Relaxed crystal structures

Dy9B5S21 (R3), relaxed in r2SCAN:
{"group": "R3", "cell": {"a": 16.464, "c": 17.494}, "sites": [["Dy", "9b", 0.0218, 0.2054, 0], ["Dy", "9b", 0.0362, 0.1957, 0.6491], ["Dy", "9b", 0.0314, 0.2096, 0.311], ["Dy", "9b", 0.1545, 0.6969, 0.4771], ["Dy", "9b", 0.157, 0.7018, 0.1657], ["Dy", "9b", 0.1686, 0.6938, 0.8166], ["B", "3a", 0, 0, 0.2877], ["B", "3a", 0, 0, 0.4664], ["B", "3a", 0, 0, 0.7877], ["B", "3a", 0, 0, 0.9671], ["B", "9b", 0.0089, 0.6754, 0.0134], ["B", "9b", 0.0116, 0.3394, 0.5136], ["S", "9b", 0.0117, 0.6747, 0.9023], ["S", "9b", 0.0148, 0.3416, 0.4025], ["S", "9b", 0.0079, 0.5645, 0.3875], ["S", "9b", 0.0197, 0.1194, 0.4685], ["S", "9b", 0.017, 0.118, 0.7965], ["S", "9b", 0.0169, 0.5598, 0.7247], ["S", "9b", 0.0193, 0.1433, 0.1419], ["S", "9b", 0.0298, 0.5781, 0.0567], ["S", "9b", 0.1103, 0.3388, 0.8912], ["S", "9b", 0.1133, 0.3604, 0.2215], ["S", "9b", 0.118, 0.1008, 0.2968], ["S", "9b", 0.1168, 0.1037, 0.969], ["S", "9b", 0.1269, 0.3533, 0.5568], ["S", "9b", 0.1464, 0.1207, 0.641]]}

Dy9Al5S21 (R3), relaxed in r2SCAN:
{"group": "R3", "cell": {"a": 16.645, "c": 18.281}, "sites": [["Dy", "9b", 0.0192, 0.8248, 0], ["Dy", "9b", 0.0236, 0.8193, 0.3226], ["Dy", "9b", 0.0286, 0.8256, 0.6603], ["Dy", "9b", 0.1527, 0.4627, 0.4886], ["Dy", "9b", 0.156, 0.4664, 0.829], ["Dy", "9b", 0.1607, 0.4693, 0.1653], ["Al", "3a", 0, 0, 0.2121], ["Al", "3a", 0, 0, 0.3942], ["Al", "3a", 0, 0, 0.7109], ["Al", "3a", 0, 0, 0.8935], ["Al", "9b", 0.0014, 0.3383, 0.6865], ["Al", "9b", 0.0042, 0.6682, 0.5198], ["S", "9b", 0.0003, 0.3346, 0.8982], ["S", "9b", 0.0008, 0.6689, 0.7315], ["S", "9b", 0.0098, 0.46, 0.4034], ["S", "9b", 0.0104, 0.8857, 0.4577], ["S", "9b", 0.011, 0.8917, 0.7966], ["S", "9b", 0.0126, 0.8843, 0.1438], ["S", "9b", 0.0178, 0.4661, 0.7401], ["S", "9b", 0.0233, 0.4626, 0.0709], ["S", "9b", 0.1193, 0.0111, 0.2978], ["S", "9b", 0.1238, 0.0084, 0.9574], ["S", "9b", 0.1253, 0.783, 0.9067], ["S", "9b", 0.1295, 0.0148, 0.6427], ["S", "9b", 0.1295, 0.7731, 0.2377], ["S", "9b", 0.1333, 0.7822, 0.57]]}

DyCu3S3 (R-3), relaxed in r2SCAN:
{"group": "R-3", "cell": {"a": 6.654, "c": 19.056}, "sites": [["Dy", "6c", 0, 0, 0.1665], ["Cu", "18f", 0.0005, 0.339, 0.6231], ["S", "18f", 0.0009, 0.3332, 0.4159]]}

Dy3GaS6 (Cmc21), relaxed in r2SCAN:
{"group": "Cmc2_1", "cell": {"a": 10.668, "b": 13.246, "c": 6.44}, "sites": [["Dy", "4a", 0, 0.0981, 0], ["Dy", "8b", 0.1847, 0.4005, 0.0896], ["Ga", "4a", 0, 0.2992, 0.626], ["S", "4a", 0, 0.2825, 0.2764], ["S", "4a", 0, 0.4593, 0.7704], ["S", "8b", 0.1626, 0.0303, 0.2937], ["S", "8b", 0.1653, 0.2331, 0.8041]]}

Dy3AlS6 (Cmc21), relaxed in r2SCAN:
{"group": "Cmc2_1", "cell": {"a": 10.663, "b": 13.236, "c": 6.43}, "sites": [["Dy", "4a", 0, 0.0985, 0], ["Dy", "8b", 0.1844, 0.4, 0.0883], ["Al", "4a", 0, 0.2993, 0.6279], ["S", "4a", 0, 0.283, 0.2801], ["S", "4a", 0, 0.4579, 0.7666], ["S", "8b", 0.1627, 0.0299, 0.2933], ["S", "8b", 0.164, 0.2333, 0.8003]]}

Dy4MgS7 (Cm), relaxed in r2SCAN:
{"group": "Cm", "cell": {"a": 12.564, "b": 3.794, "c": 11.464, "beta": 105.13}, "sites": [["Dy", "2a", 0, 0, 0], ["Dy", "2a", 0.1161, 0, 0.4375], ["Dy", "2a", 0.3068, 0, 0.2028], ["Dy", "2a", 0.6933, 0, 0.7982], ["Mg", "2a", 0.8885, 0, 0.5843], ["S", "2a", 0.0373, 0, 0.7828], ["S", "2a", 0.27, 0, 0.6521], ["S", "2a", 0.3392, 0, 0.9537], ["S", "2a", 0.5015, 0, 0.5134], ["S", "2a", 0.6601, 0, 0.0576], ["S", "2a", 0.7461, 0, 0.3654], ["S", "2a", 0.9631, 0, 0.2209]]}

Dy2MgS4 (Fd-3m), relaxed in r2SCAN:
{"group": "Fd-3m", "origin": 2, "cell": {"a": 11.127}, "sites": [["Dy", "16c", 0, 0, 0], ["Mg", "8b", 0.375, 0.375, 0.375], ["S", "32e", 0.2455, 0.2455, 0.2455]]}
